Relaxed crystal structures

NaMgMnH6 (F-43m), relaxed in r2SCAN:
{"group": "F-43m", "cell": {"a": 6.769}, "sites": [["Na", "4c", 0.25, 0.25, 0.25], ["Mg", "4d", 0.75, 0.75, 0.75], ["Mn", "4a", 0, 0, 0], ["H", "24f", 0.2386, 0, 0]]}

MgMnCu4H (F-43m), relaxed in r2SCAN:
{"group": "F-43m", "cell": {"a": 7.052}, "sites": [["Mn", "4a", 0, 0, 0], ["Mg", "4c", 0.25, 0.25, 0.25], ["Cu", "16e", 0.6302, 0.6302, 0.6302], ["H", "4b", 0.5, 0.5, 0.5]]}

Mg2MnCu3 (R-3m), relaxed in r2SCAN:
{"group": "R-3m", "cell": {"a": 5.002, "c": 12.476}, "sites": [["Mn", "3a", 0, 0, 0], ["Mg", "6c", 0, 0, 0.3782], ["Cu", "9d", 0.5, 0, 0.5]]}

Mg2MnCu3 (R3m), relaxed in r2SCAN:
{"group": "R3m", "cell": {"a": 4.99, "c": 12.453}, "sites": [["Mg", "3a", 0, 0, 0], ["Mn", "3a", 0, 0, 0.384], ["Mg", "3a", 0, 0, 0.6199], ["Cu", "9b", 0.5, 0.5, 0.4994]]}

ThMn2H6 (Imm2), relaxed in r2SCAN:
{"group": "Imm2", "cell": {"a": 4.653, "b": 5.043, "c": 6.938}, "sites": [["Th", "2a", 0, 0, 0], ["Mn", "2a", 0, 0, 0.4686], ["Mn", "2b", 0, 0.5, 0.7717], ["H", "2b", 0, 0.5, 0.0073], ["H", "2b", 0, 0.5, 0.5339], ["H", "8e", 0.2441, 0.2259, 0.2722]]}

MgMnZn4 (F-43m), relaxed in r2SCAN:
{"group": "F-43m", "cell": {"a": 7.136}, "sites": [["Mn", "4a", 0, 0, 0], ["Mg", "4c", 0.25, 0.25, 0.25], ["Zn", "16e", 0.6254, 0.6254, 0.6254]]}

MgMnCd2 (Fm-3m), relaxed in r2SCAN:
{"group": "Fm-3m", "cell": {"a": 6.731}, "sites": [["Mn", "4a", 0, 0, 0], ["Mg", "4b", 0.5, 0.5, 0.5], ["Cd", "8c", 0.25, 0.25, 0.25]]}

MgMnHg2 (Fm-3m), relaxed in r2SCAN:
{"group": "Fm-3m", "cell": {"a": 6.75}, "sites": [["Mn", "4a", 0, 0, 0], ["Mg", "4b", 0.5, 0.5, 0.5], ["Hg", "8c", 0.25, 0.25, 0.25]]}

Mg2MnZn (F-43m), relaxed in r2SCAN:
{"group": "F-43m", "cell": {"a": 6.517}, "sites": [["Mn", "4a", 0, 0, 0], ["Mg", "4b", 0.5, 0.5, 0.5], ["Zn", "4c", 0.25, 0.25, 0.25], ["Mg", "4d", 0.75, 0.75, 0.75]]}

MgMnZn2 (Fm-3m), relaxed in r2SCAN:
{"group": "Fm-3m", "cell": {"a": 6.267}, "sites": [["Mn", "4a", 0, 0, 0], ["Mg", "4b", 0.5, 0.5, 0.5], ["Zn", "8c", 0.25, 0.25, 0.25]]}

Mg3Mn2Zn3 (Pn-3m), relaxed in r2SCAN:
{"group": "Pn-3m", "origin": 2, "cell": {"a": 6.391}, "sites": [["Mn", "4b", 0, 0, 0], ["Mg", "4c", 0.5, 0.5, 0.5], ["Mg", "2a", 0.25, 0.25, 0.25], ["Zn", "6d", 0.25, 0.75, 0.75]]}

Mg2MnZn3 (R-3m), relaxed in r2SCAN:
{"group": "R-3m", "cell": {"a": 5.16, "c": 12.734}, "sites": [["Mn", "3a", 0, 0, 0], ["Mg", "6c", 0, 0, 0.3726], ["Zn", "9d", 0.5, 0, 0.5]]}
